Relaxed structures: amorphous Fe64Co18B10P8

A learned potential made each cell by melting and quenching, and DFT then relaxed it at 0 K.

A cell of the glass, with its volume free (10 B, 18 Co, 64 Fe and 8 P atoms), relaxed in r2SCAN:
100
Lattice="10.3423 0 0 0 10.3423 0 0 0 10.3423" pbc="T T T"
P 1.41 0.099 0.23
B 5.579 0.992 0.219
Co 0.182 5.678 0.224
Fe 2.925 8.7 0.319
Fe 0.277 2.249 0.441
Fe 8.934 3.877 0.53
Fe 6.665 4.997 0.927
Fe 8.589 6.76 0.917
B 6.729 10.095 0.915
Fe 2.409 6.28 1.042
Fe 0.638 8.295 0.96
Fe 8.196 1.36 1.086
Fe 2.604 1.792 1.107
Co 4.628 7.109 1.328
Fe 8.765 9.288 1.343
Fe 5.182 2.973 1.419
Fe 6.665 8.05 1.422
Fe 4.692 10.064 1.756
B 4.836 5.123 1.873
Fe 0.725 4.259 2.042
Co 0.11 0.492 2.063
Fe 3.1 3.936 2.111
B 9.635 2.577 2.322
Fe 7.54 3.379 2.566
Co 0.683 6.563 2.645
Fe 8.966 5.218 2.677
Fe 2.868 8.174 2.867
Fe 2.298 0.048 2.958
Fe 6.522 6.165 3.005
Fe 6.138 1.458 3.1
P 3.817 1.849 3.171
Co 1.371 2.365 3.179
Fe 7.091 9.638 3.178
P 5.194 8.185 3.271
B 9.194 9.796 3.304
Fe 3.663 5.97 3.38
Fe 8.608 7.636 3.473
Fe 0.554 8.687 3.639
Co 8.548 1.332 3.684
Fe 5.303 4.071 3.75
Co 9.702 3.477 4.239
Co 1.714 4.545 4.333
Fe 4.579 10.072 4.36
Fe 0.332 0.762 4.589
Fe 10.08 6.021 4.816
Fe 1.914 6.966 4.785
Fe 7.24 2.912 4.997
Fe 7.773 5.346 5.029
Co 2.675 1.283 5.22
P 5.578 6.077 5.158
Co 6.675 8.126 5.171
Fe 4.997 1.968 5.251
Fe 9.005 9.461 5.3
Fe 6.937 0.405 5.402
Fe 4.185 7.918 5.519
Fe 2.234 9.284 5.509
Co 3.565 5.528 5.735
B 8.601 7.319 5.663
P 3.221 3.442 5.773
Co 9.14 2.156 6.172
B 9.721 4.25 6.173
Fe 1.072 2.809 6.32
Fe 5.505 4.141 6.335
Fe 0.396 7.924 6.581
Fe 1.289 5.398 6.669
B 2.563 7.133 6.77
Fe 5.021 10.215 6.99
Fe 0.291 0.326 7.092
Fe 9.308 6.039 7.175
Fe 6.883 6.302 7.184
P 2.608 0.314 7.331
Fe 6.575 1.968 7.303
Fe 7.928 3.973 7.342
P 8.369 0.434 7.373
Co 3.984 2.067 7.44
Fe 8.287 8.539 7.357
Fe 4.384 6.273 7.83
P 5.926 8.257 7.796
Fe 2.925 4.179 8.012
Fe 3.521 8.51 8.023
Fe 0.109 4.127 8.41
Fe 5.741 4.285 8.639
Co 1.298 9.168 8.641
Fe 1.526 1.917 8.745
B 5.322 1.361 8.85
Fe 8.943 2.203 8.847
Fe 1.97 6.555 8.848
Fe 9.932 7.521 9.131
Co 7.134 0.382 9.245
Co 8.14 5.429 9.225
Co 3.483 0.436 9.43
Fe 7.69 8.406 9.607
Fe 9.648 10.267 9.6
Fe 6.074 6.663 9.656
B 3.901 7.153 9.75
Co 4.002 2.762 9.775
Fe 5.25 9.163 9.86
Fe 6.854 2.762 9.994
Fe 1.921 4.054 10.181
Fe 4.152 5.113 10.201

A cell of the glass, with its volume free (10 B, 18 Co, 64 Fe and 8 P atoms), relaxed in r2SCAN:
100
Lattice="10.3381 0 0 0 10.3381 0 0 0 10.3381" pbc="T T T"
Fe 5.711 6.887 0.31
Fe 7.737 8.008 0.449
Fe 1.255 9.233 0.384
Co 8.056 5.526 0.613
Fe 2.302 1.5 0.737
Fe 10.064 1.18 0.786
Fe 8.449 3.021 0.855
Fe 3.883 5.437 0.887
Fe 3.248 7.777 0.857
Fe 6.11 4.411 1.019
Fe 10.253 4.599 0.994
Co 1.264 6.596 1.248
P 4.328 2.956 1.377
Co 7.734 0.136 1.609
Fe 2.233 3.97 1.647
Co 5.048 0.85 1.674
Fe 5.47 8.819 1.862
Fe 9.64 8.974 1.878
Co 3.091 9.807 2.008
P 9.48 6.542 2.091
Fe 6.59 2.463 2.532
Fe 0.393 2.732 2.547
Co 0.971 0.376 2.584
Fe 7.157 6.585 2.579
B 7.441 8.687 2.569
Co 4.921 6.52 2.724
Fe 2.975 1.852 3.016
Fe 8.263 4.28 2.952
Co 2.648 5.966 3.04
Fe 1.458 8.279 2.972
Fe 4.804 4.232 3.294
Fe 0.441 5 3.345
B 4.441 10.294 3.395
Fe 8.808 1.454 3.467
B 8.451 9.715 3.538
Fe 6.531 0.194 3.652
Fe 3.709 8.125 3.813
Fe 8.855 7.677 4.012
Fe 6.222 8.194 4.3
Fe 4.909 1.963 4.377
Fe 2.549 10.24 4.447
Fe 2.455 3.738 4.5
Fe 10.307 9.793 4.506
Fe 0.964 1.746 4.739
P 9.636 3.381 4.676
Fe 1.053 6.714 4.784
Fe 6.188 5.705 4.862
Fe 7.129 3.358 5.062
Fe 8.83 5.587 5.088
Co 4.735 9.881 5.322
Fe 3.412 5.937 5.358
P 4.568 3.942 5.623
Fe 8.083 9.648 5.638
Co 0.783 4.673 5.896
Fe 2.18 8.313 5.914
Co 6.38 1.001 5.973
Fe 9.097 1.505 6.027
Fe 3.266 1.683 6.145
Fe 9.92 8.08 6.168
Fe 7.272 7.26 6.33
Fe 4.605 7.748 6.38
Fe 1.306 0.108 6.635
B 6.285 9.199 6.597
B 3.276 9.881 6.623
B 7.517 5.232 6.676
Fe 9.048 3.835 6.936
Fe 0.966 2.513 7.141
P 7.352 2.452 7.282
Co 5.492 5.369 7.278
Fe 2.862 4.224 7.379
Fe 9.513 6.157 7.449
Fe 5.08 2.685 7.454
Fe 1.713 6.537 7.493
P 9.59 10.212 7.548
Co 4.907 10.283 7.775
B 0.695 4.574 7.913
Fe 7.359 0.253 8.009
Fe 8.29 8.327 8.182
Fe 0.523 8.514 8.346
Fe 5.883 7.961 8.377
Fe 2.942 8.735 8.387
P 3.085 1.869 8.562
Fe 7.428 6.017 8.75
Fe 9.173 1.995 8.769
Co 3.835 6.539 8.88
Fe 1.085 0.645 9.009
Fe 6.819 3.632 9.144
Co 9.44 4.403 9.228
B 5.41 5.248 9.389
Fe 1.16 3.087 9.52
Co 3.87 3.794 9.582
Fe 1.767 5.316 9.635
B 1.786 7.392 9.621
Fe 5.201 1.763 9.756
Fe 9.153 9.802 9.825
Fe 9.878 6.972 9.906
B 4.606 8.479 9.875
Co 6.197 9.755 10.024
Co 3.649 10.259 9.99
P 7.468 1.284 10.153

A cell of the glass, with its volume free (10 B, 18 Co, 64 Fe and 8 P atoms), relaxed in r2SCAN:
100
Lattice="10.3519 0 0 0 10.3519 0 0 0 10.3519" pbc="T T T"
B 4.155 4.105 0.018
Fe 2.071 4.552 0.185
Fe 5.26 2.209 0.347
B 1.315 2.426 0.38
Fe 6.216 4.561 0.61
Fe 7.546 8.644 0.573
Fe 10.127 3.98 0.907
Fe 8.322 6.092 0.959
Co 6.064 6.981 1.039
Fe 10.125 8.274 0.995
Fe 7.779 2.655 1.096
P 4.042 7.681 1.096
Fe 1.95 6.81 1.212
Co 2.946 0.82 1.315
Fe 5.137 9.784 1.297
Fe 0.53 0.212 1.458
Fe 8.385 0.308 1.569
Fe 3.457 3.079 1.717
B 6.43 1.204 1.794
Fe 4.17 5.462 1.918
Fe 2.429 8.96 2.136
B 4.781 1.428 2.378
P 1.914 4.617 2.394
Fe 10.068 2.165 2.543
Fe 10.331 5.962 2.523
B 6.483 8.278 2.52
Co 5.767 3.271 2.586
Co 8.236 4.331 2.559
Fe 8.447 7.974 2.796
Fe 6.443 5.873 3.132
Fe 4.617 8.041 3.221
Fe 6.357 10.141 3.415
Fe 0.45 8.154 3.491
Fe 3.838 0.084 3.638
Fe 7.619 1.82 3.583
Co 2.312 2.252 3.609
Fe 2.397 6.512 3.639
Fe 9.211 10.205 3.639
Co 1.329 0.11 3.707
Fe 3.615 4.264 4.038
P 9.108 3.489 4.39
Fe 0.947 4.34 4.371
Fe 8.68 5.821 4.434
P 2.638 8.633 4.493
Co 4.619 2.232 4.592
Fe 6.778 8.016 4.633
Fe 6.643 3.807 4.68
Fe 4.63 6.295 4.763
Fe 0.407 1.953 4.943
Fe 0.423 6.493 5.388
Co 9.057 8.184 5.357
P 5.216 0.265 5.51
Co 7.441 10.189 5.616
P 6.635 5.942 5.691
P 9.868 10.276 5.71
Fe 2.599 0.796 5.761
Co 8.62 2.018 5.948
Fe 2.649 5.783 6.049
Fe 2.249 3.267 6.219
Fe 4.708 4.154 6.217
Fe 4.243 8.623 6.151
Fe 10.064 4.237 6.442
Fe 1.311 8.636 6.384
Fe 6.321 2.057 6.545
Fe 7.388 4.18 7.023
Fe 8.587 6.256 6.951
B 10.123 7.516 7.235
Co 6.847 7.94 7.156
Co 4.123 1.943 7.339
Fe 0.367 0.894 7.524
Fe 5.071 6.268 7.467
Fe 9.059 9.167 7.476
Fe 5.745 10.075 7.654
Fe 2.872 9.922 7.805
B 2.213 1.747 7.868
P 9.249 2.709 7.936
Fe 0.795 5.895 7.874
Fe 2.988 7.427 7.887
Fe 7.945 0.855 8.033
Fe 2.999 4.655 8.226
Fe 5.243 3.848 8.6
B 5.774 1.656 8.65
Co 0.902 3.182 8.704
B 7.422 9.199 8.828
Fe 0.808 8.409 8.893
Fe 8.981 4.697 9.067
Co 6.795 5.861 9.072
Fe 8.686 7.404 9.105
Fe 7.321 2.963 9.174
Fe 5.449 8.315 9.274
Co 4.257 0.396 9.477
B 2.094 6.495 9.473
Fe 1.491 0.611 9.586
Co 3.082 2.494 9.62
Co 9.322 9.887 9.703
Fe 4.152 6.112 9.809
Co 6.825 0.477 10.049
Fe 9.635 1.818 10.148
Fe 2.846 8.893 10.058
Fe 0.157 6.114 10.178

A cell of the glass, with its volume free (10 B, 18 Co, 64 Fe and 8 P atoms), relaxed in r2SCAN:
100
Lattice="10.3464 0 0 0 10.3464 0 0 0 10.3464" pbc="T T T"
Fe 0.503 2.839 0.074
Fe 7.061 0.174 0.382
Fe 7.408 8.053 0.411
Co 5.056 9.291 0.433
B 7.259 4.405 0.587
Co 1.165 0.552 0.726
Fe 2.896 2.35 0.71
P 9.14 1.364 0.752
Fe 3.587 7.235 0.835
Co 1.39 8.238 0.873
Co 5.832 6.053 1.002
Fe 2.965 4.878 1.112
Fe 0.639 5.601 1.091
Fe 9.522 9.536 1.071
Fe 5.035 3.73 1.19
Fe 6.992 2.423 1.265
Fe 8.392 5.939 1.252
Fe 9.128 3.678 1.59
Fe 4.9 1.095 1.651
Fe 3.254 9.415 1.983
Fe 9.828 7.558 2.3
P 7.586 8.957 2.407
P 2.532 1.153 2.494
Fe 1.425 3.528 2.54
Co 5.501 8.16 2.533
Fe 0.039 1.527 2.725
Fe 7.951 0.838 2.829
Fe 6.699 4.548 2.784
Fe 4.5 5.819 3.032
Fe 2.142 7.197 3.005
Fe 1.059 9.586 2.955
Fe 3.844 3.199 3.234
B 8.555 5.06 3.152
P 6.051 2.351 3.398
Fe 0.095 5.455 3.423
Fe 7.722 6.92 3.705
Fe 8.412 3.02 3.754
Fe 9.27 9.373 3.909
Fe 4.352 0.603 3.953
P 3.829 8.701 4.023
Fe 2.414 5.062 4.351
B 6.128 5.597 4.432
Fe 2.112 1.808 4.55
Fe 6.789 9.31 4.571
Fe 0.37 7.589 4.722
Fe 0.332 3.39 4.931
Fe 5.329 7.371 4.909
Co 9.696 1.267 4.978
Fe 7.019 1.304 5.182
Fe 1.895 9.611 5.189
Fe 6.534 3.767 5.315
Fe 8.768 5.004 5.294
Co 4.568 2.372 5.503
Co 4.428 5.081 5.642
B 8.48 10.156 5.596
Fe 2.942 7.355 5.738
B 8.603 2.942 5.835
Fe 0.689 5.539 6.006
Fe 8.577 7.945 5.988
Fe 4.671 9.686 6.039
Fe 2.383 3.491 6.339
Fe 6.948 6.17 6.302
B 6.38 8.264 6.417
Fe 1.083 1.39 6.664
Fe 10.163 9.701 6.721
Co 7.165 9.975 7.013
Fe 8.694 1.41 7.248
Co 0.964 7.584 7.239
P 4.027 1.2 7.357
Fe 6.267 2.105 7.388
Co 2.705 5.686 7.376
Fe 5.015 7.063 7.393
Fe 10.249 3.487 7.524
Fe 7.885 3.995 7.513
P 5.731 4.753 7.469
Fe 2.45 9.861 7.494
Co 9.178 6.141 7.577
Co 4.132 3.409 7.834
B 9.467 8.179 7.984
B 0.702 5.492 8.091
Fe 7.416 7.948 8.247
Fe 5.253 9.654 8.415
B 7.008 0.738 8.72
Fe 2.322 1.944 8.744
Fe 3.243 7.971 8.706
Co 0.169 1.032 8.808
Co 8.678 9.833 9.04
Fe 0.765 9.092 9.148
Fe 1.951 4.236 9.191
Fe 7.15 5.813 9.193
Fe 4.251 5.531 9.329
Co 8.233 2.384 9.386
Fe 6.108 3.689 9.432
Fe 5.058 1.556 9.617
Fe 9.453 4.771 9.571
Co 1.638 6.529 9.559
P 5.469 7.509 9.597
B 3.895 3.498 9.791
Co 9.57 7.332 9.893
Fe 3.079 10.191 9.943
